Relaxed structures from a DFT study of AlHI adsorbed on Al-terminated θ-CuAl2(001)

They can include metastable forms and reference structures, such as a clean host or a free molecule. Learned potentials proposed many of the starting structures, and made any amorphous part.

A slab (Al65Cu24HI), relaxed in rev-vdW-DF2 with the first 48 atoms held:
91
Lattice="12.0884 0 0 0 12.0884 0 0 0 25" pbc="T T F"
Al 3.979 0.957 6
Al 10.023 0.957 6
Al 0.957 2.065 6
Al 7.001 2.065 6
Al 5.088 3.979 6
Al 11.132 3.979 6
Al 2.065 5.088 6
Al 8.11 5.088 6
Al 3.979 7.001 6
Al 10.023 7.001 6
Al 0.957 8.11 6
Al 7.001 8.11 6
Al 5.088 10.023 6
Al 11.132 10.023 6
Al 2.065 11.132 6
Al 8.11 11.132 6
Cu 0 0 7.218
Cu 6.044 0 7.218
Cu 3.022 3.022 7.218
Cu 9.066 3.022 7.218
Cu 0 6.044 7.218
Cu 6.044 6.044 7.218
Cu 3.022 9.066 7.218
Cu 9.066 9.066 7.218
Al 2.065 0.957 8.435
Al 8.11 0.957 8.435
Al 5.088 2.065 8.435
Al 11.132 2.065 8.435
Al 0.957 3.979 8.435
Al 7.001 3.979 8.435
Al 3.979 5.088 8.435
Al 10.023 5.088 8.435
Al 2.065 7.001 8.435
Al 8.11 7.001 8.435
Al 5.088 8.11 8.435
Al 11.132 8.11 8.435
Al 0.957 10.023 8.435
Al 7.001 10.023 8.435
Al 3.979 11.132 8.435
Al 10.023 11.132 8.435
Cu 0 0 9.653
Cu 6.044 0 9.653
Cu 3.022 3.022 9.653
Cu 9.066 3.022 9.653
Cu 0 6.044 9.653
Cu 6.044 6.044 9.653
Cu 3.022 9.066 9.653
Cu 9.066 9.066 9.653
Al 3.978 0.944 10.819
Al 10.004 0.933 10.796
Al 0.952 2.081 10.821
Al 6.997 2.088 10.804
Al 5.102 3.983 10.821
Al 11.139 3.972 10.819
Al 2.078 5.106 10.815
Al 8.129 5.121 10.78
Al 3.975 7.01 10.822
Al 10.013 7.017 10.822
Al 0.925 8.133 10.787
Al 6.99 8.123 10.842
Al 5.097 10.013 10.786
Al 2.083 11.133 10.816
Al 11.094 10.016 10.884
Al 8.112 11.117 10.886
Cu 0.059 0.005 12.122
Cu 6.061 0.029 12.123
Cu 3.032 3.03 12.13
Cu 9.075 3.055 12.107
Cu 12.083 6.035 12.114
Cu 6.036 6.077 12.13
Cu 2.996 9.072 12.108
Cu 8.999 9.066 12.162
Al 9.933 5.195 13.037
Al 2.184 0.889 13.084
Al 8.161 0.974 13.069
Al 5.15 2.14 13.089
Al 11.147 2.08 13.107
Al 0.916 3.929 13.094
Al 7.003 4.002 13.096
Al 3.919 5.157 13.092
Al 2.05 7.004 13.111
Al 5.101 8.2 13.08
Al 0.874 9.918 13.053
Al 4.023 11.096 13.133
Al 10.137 11.303 13.234
Al 8.028 6.989 13.29
Al 11.112 8.022 13.255
Al 6.906 10.1 13.251
Al 9.168 9.382 14.71
H 7.631 10.265 14.83
I 7.839 7.373 16.081

A slab (Al65Cu24HI), relaxed in rev-vdW-DF2 with the first 48 atoms held:
91
Lattice="12.0884 0 0 0 12.0884 0 0 0 25" pbc="T T F"
Al 3.979 0.957 6
Al 10.023 0.957 6
Al 0.957 2.065 6
Al 7.001 2.065 6
Al 5.088 3.979 6
Al 11.132 3.979 6
Al 2.065 5.088 6
Al 8.11 5.088 6
Al 3.979 7.001 6
Al 10.023 7.001 6
Al 0.957 8.11 6
Al 7.001 8.11 6
Al 5.088 10.023 6
Al 11.132 10.023 6
Al 2.065 11.132 6
Al 8.11 11.132 6
Cu 0 0 7.218
Cu 6.044 0 7.218
Cu 3.022 3.022 7.218
Cu 9.066 3.022 7.218
Cu 0 6.044 7.218
Cu 6.044 6.044 7.218
Cu 3.022 9.066 7.218
Cu 9.066 9.066 7.218
Al 2.065 0.957 8.435
Al 8.11 0.957 8.435
Al 5.088 2.065 8.435
Al 11.132 2.065 8.435
Al 0.957 3.979 8.435
Al 7.001 3.979 8.435
Al 3.979 5.088 8.435
Al 10.023 5.088 8.435
Al 2.065 7.001 8.435
Al 8.11 7.001 8.435
Al 5.088 8.11 8.435
Al 11.132 8.11 8.435
Al 0.957 10.023 8.435
Al 7.001 10.023 8.435
Al 3.979 11.132 8.435
Al 10.023 11.132 8.435
Cu 0 0 9.653
Cu 6.044 0 9.653
Cu 3.022 3.022 9.653
Cu 9.066 3.022 9.653
Cu 0 6.044 9.653
Cu 6.044 6.044 9.653
Cu 3.022 9.066 9.653
Cu 9.066 9.066 9.653
Al 10.007 0.945 10.801
Al 0.996 2.02 10.842
Al 6.979 2.071 10.81
Al 11.167 3.936 10.804
Al 5.093 3.957 10.811
Al 2.089 5.089 10.8
Al 8.11 5.087 10.837
Al 3.967 6.985 10.801
Al 10.001 6.979 10.808
Al 0.947 8.115 10.828
Al 6.958 8.145 10.804
Al 11.137 10.013 10.828
Al 5.042 10.062 10.842
Al 8.111 11.155 10.8
Al 3.968 0.946 10.921
Al 2.093 11.159 10.868
Cu 6.013 0.013 12.134
Cu 3.035 2.99 12.134
Cu 9.057 3.029 12.123
Cu 0.004 6.029 12.117
Cu 6.051 6.035 12.123
Cu 3.005 9.058 12.13
Cu 9.051 9.07 12.117
Cu 12.08 12.071 12.13
Al 8.085 0.97 13.133
Al 11.108 2.093 13.095
Al 6.89 3.868 13.069
Al 0.931 3.976 13.092
Al 3.992 5.064 13.133
Al 9.995 5.122 13.094
Al 2.12 6.918 13.092
Al 8.145 6.973 13.094
Al 5.116 8.086 13.095
Al 11.13 8.108 13.11
Al 0.888 9.954 13.102
Al 6.998 9.998 13.092
Al 9.94 11.186 13.092
Al 5.041 2.019 13.339
Al 1.667 1.279 13.437
Al 4.301 10.733 13.437
H 4.587 1.565 14.961
Al 3.353 0.331 15.149
I 3.029 0.006 17.629

A slab (Al65Cu24HI), relaxed in rev-vdW-DF2 with the first 48 atoms held:
91
Lattice="12.0884 0 0 0 12.0884 0 0 0 25" pbc="T T F"
Al 3.979 0.957 6
Al 10.023 0.957 6
Al 0.957 2.065 6
Al 7.001 2.065 6
Al 5.088 3.979 6
Al 11.132 3.979 6
Al 2.065 5.088 6
Al 8.11 5.088 6
Al 3.979 7.001 6
Al 10.023 7.001 6
Al 0.957 8.11 6
Al 7.001 8.11 6
Al 5.088 10.023 6
Al 11.132 10.023 6
Al 2.065 11.132 6
Al 8.11 11.132 6
Cu 0 0 7.218
Cu 6.044 0 7.218
Cu 3.022 3.022 7.218
Cu 9.066 3.022 7.218
Cu 0 6.044 7.218
Cu 6.044 6.044 7.218
Cu 3.022 9.066 7.218
Cu 9.066 9.066 7.218
Al 2.065 0.957 8.435
Al 8.11 0.957 8.435
Al 5.088 2.065 8.435
Al 11.132 2.065 8.435
Al 0.957 3.979 8.435
Al 7.001 3.979 8.435
Al 3.979 5.088 8.435
Al 10.023 5.088 8.435
Al 2.065 7.001 8.435
Al 8.11 7.001 8.435
Al 5.088 8.11 8.435
Al 11.132 8.11 8.435
Al 0.957 10.023 8.435
Al 7.001 10.023 8.435
Al 3.979 11.132 8.435
Al 10.023 11.132 8.435
Cu 0 0 9.653
Cu 6.044 0 9.653
Cu 3.022 3.022 9.653
Cu 9.066 3.022 9.653
Cu 0 6.044 9.653
Cu 6.044 6.044 9.653
Cu 3.022 9.066 9.653
Cu 9.066 9.066 9.653
Al 10.016 0.949 10.819
Al 0.973 2.075 10.822
Al 6.976 2.084 10.796
Al 11.166 3.959 10.78
Al 2.079 5.099 10.842
Al 8.132 5.091 10.805
Al 3.969 6.992 10.785
Al 10.027 6.987 10.821
Al 0.966 8.114 10.822
Al 6.988 8.111 10.82
Al 5.089 10.006 10.816
Al 11.15 10.01 10.816
Al 8.125 11.136 10.821
Al 2.089 11.164 10.787
Al 3.972 0.995 10.883
Al 5.072 3.977 10.886
Cu 12.079 0.006 12.114
Cu 9.099 3.014 12.107
Cu 6.073 6.027 12.123
Cu 0.033 6.053 12.13
Cu 3.028 9.093 12.108
Cu 9.075 9.056 12.13
Cu 6.049 12.029 12.122
Cu 3.022 3.089 12.162
Al 11.238 2.155 13.037
Al 8.122 0.943 13.108
Al 7.016 3.925 13.069
Al 10.048 5.085 13.097
Al 8.185 6.938 13.089
Al 2.155 6.988 13.08
Al 5.051 8.064 13.134
Al 11.202 8.169 13.092
Al 6.933 9.905 13.084
Al 0.961 10.039 13.11
Al 3.872 11.217 13.052
Al 9.973 11.174 13.093
Al 5.255 1.951 13.234
Al 1.976 0.979 13.259
Al 0.944 4.061 13.29
Al 4.055 5.183 13.251
Al 3.334 2.923 14.711
H 4.219 4.458 14.83
I 1.324 4.255 16.081

A slab (Al65Cu24HI), relaxed in rev-vdW-DF2 with the first 48 atoms held:
91
Lattice="12.0884 0 0 0 12.0884 0 0 0 25" pbc="T T F"
Al 3.979 0.957 6
Al 10.023 0.957 6
Al 0.957 2.065 6
Al 7.001 2.065 6
Al 5.088 3.979 6
Al 11.132 3.979 6
Al 2.065 5.088 6
Al 8.11 5.088 6
Al 3.979 7.001 6
Al 10.023 7.001 6
Al 0.957 8.11 6
Al 7.001 8.11 6
Al 5.088 10.023 6
Al 11.132 10.023 6
Al 2.065 11.132 6
Al 8.11 11.132 6
Cu 0 0 7.218
Cu 6.044 0 7.218
Cu 3.022 3.022 7.218
Cu 9.066 3.022 7.218
Cu 0 6.044 7.218
Cu 6.044 6.044 7.218
Cu 3.022 9.066 7.218
Cu 9.066 9.066 7.218
Al 2.065 0.957 8.435
Al 8.11 0.957 8.435
Al 5.088 2.065 8.435
Al 11.132 2.065 8.435
Al 0.957 3.979 8.435
Al 7.001 3.979 8.435
Al 3.979 5.088 8.435
Al 10.023 5.088 8.435
Al 2.065 7.001 8.435
Al 8.11 7.001 8.435
Al 5.088 8.11 8.435
Al 11.132 8.11 8.435
Al 0.957 10.023 8.435
Al 7.001 10.023 8.435
Al 3.979 11.132 8.435
Al 10.023 11.132 8.435
Cu 0 0 9.653
Cu 6.044 0 9.653
Cu 3.022 3.022 9.653
Cu 9.066 3.022 9.653
Cu 0 6.044 9.653
Cu 6.044 6.044 9.653
Cu 3.022 9.066 9.653
Cu 9.066 9.066 9.653
Al 3.962 0.956 10.816
Al 0.947 2.076 10.786
Al 5.119 3.955 10.787
Al 11.143 3.965 10.842
Al 2.07 5.078 10.822
Al 8.118 5.071 10.822
Al 3.966 6.982 10.815
Al 10.003 6.967 10.78
Al 0.943 8.106 10.821
Al 6.993 8.117 10.819
Al 5.092 10.008 10.82
Al 11.135 10.001 10.804
Al 2.067 11.145 10.819
Al 8.128 11.156 10.796
Al 10.021 0.972 10.886
Al 7.038 2.072 10.883
Cu 3.048 3.017 12.108
Cu 0.008 6.012 12.131
Cu 6.05 6.055 12.114
Cu 9.057 9.033 12.107
Cu 3.012 9.058 12.13
Cu 5.986 12.084 12.122
Cu 12.072 12.06 12.123
Cu 9.133 3.023 12.162
Al 8.201 6.894 13.038
Al 2.021 0.992 13.132
Al 5.172 2.171 13.053
Al 0.945 3.891 13.081
Al 3.998 5.081 13.113
Al 2.128 6.928 13.091
Al 11.13 8.088 13.095
Al 5.128 8.159 13.094
Al 0.895 9.95 13.09
Al 6.985 10.009 13.108
Al 9.971 11.114 13.069
Al 3.862 11.199 13.085
Al 7.997 0.787 13.233
Al 11.228 1.992 13.251
Al 7.021 4.07 13.258
Al 10.104 5.098 13.29
Al 8.966 2.712 14.71
H 10.503 1.827 14.832
I 10.297 4.72 16.082

A slab (Al65Cu24HI), relaxed in rev-vdW-DF2 with the first 48 atoms held:
91
Lattice="12.0884 0 0 0 12.0884 0 0 0 25" pbc="T T F"
Al 3.979 0.957 6
Al 10.023 0.957 6
Al 0.957 2.065 6
Al 7.001 2.065 6
Al 5.088 3.979 6
Al 11.132 3.979 6
Al 2.065 5.088 6
Al 8.11 5.088 6
Al 3.979 7.001 6
Al 10.023 7.001 6
Al 0.957 8.11 6
Al 7.001 8.11 6
Al 5.088 10.023 6
Al 11.132 10.023 6
Al 2.065 11.132 6
Al 8.11 11.132 6
Cu 0 0 7.218
Cu 6.044 0 7.218
Cu 3.022 3.022 7.218
Cu 9.066 3.022 7.218
Cu 0 6.044 7.218
Cu 6.044 6.044 7.218
Cu 3.022 9.066 7.218
Cu 9.066 9.066 7.218
Al 2.065 0.957 8.435
Al 8.11 0.957 8.435
Al 5.088 2.065 8.435
Al 11.132 2.065 8.435
Al 0.957 3.979 8.435
Al 7.001 3.979 8.435
Al 3.979 5.088 8.435
Al 10.023 5.088 8.435
Al 2.065 7.001 8.435
Al 8.11 7.001 8.435
Al 5.088 8.11 8.435
Al 11.132 8.11 8.435
Al 0.957 10.023 8.435
Al 7.001 10.023 8.435
Al 3.979 11.132 8.435
Al 10.023 11.132 8.435
Cu 0 0 9.653
Cu 6.044 0 9.653
Cu 3.022 3.022 9.653
Cu 9.066 3.022 9.653
Cu 0 6.044 9.653
Cu 6.044 6.044 9.653
Cu 3.022 9.066 9.653
Cu 9.066 9.066 9.653
Al 3.934 0.915 10.803
Al 10.011 0.953 10.826
Al 0.94 2.085 10.797
Al 6.982 2.084 10.808
Al 5.092 3.974 10.822
Al 11.151 3.986 10.809
Al 2.076 5.107 10.813
Al 8.151 5.132 10.803
Al 3.959 6.99 10.813
Al 10.066 7.049 10.847
Al 6.981 8.127 10.797
Al 5.081 10.004 10.809
Al 2.017 11.089 10.847
Al 8.113 11.144 10.826
Al 0.942 8.124 10.916
Al 11.157 9.998 10.868
Cu 12.067 0.011 12.12
Cu 3.025 3.011 12.115
Cu 9.073 3.044 12.12
Cu 6.055 6.041 12.115
Cu 0.026 6.08 12.144
Cu 2.986 9.04 12.144
Cu 9.055 9.088 12.12
Cu 6.022 12.082 12.12
Al 2.083 0.96 13.092
Al 8.099 0.968 13.111
Al 5.122 2.094 13.087
Al 11.185 2.141 13.093
Al 6.972 3.945 13.087
Al 0.97 3.99 13.128
Al 3.924 5.142 13.06
Al 10.007 5.105 13.103
Al 8.106 6.984 13.092
Al 5.076 8.096 13.128
Al 6.925 9.97 13.093
Al 3.961 11.147 13.103
Al 9.947 11.208 13.098
Al 2.08 6.986 13.3
Al 10.803 7.83 13.416
Al 1.237 10.353 13.417
Al 12.001 9.154 15.296
I 1.752 7.314 16.057
H 11.349 9.805 16.601
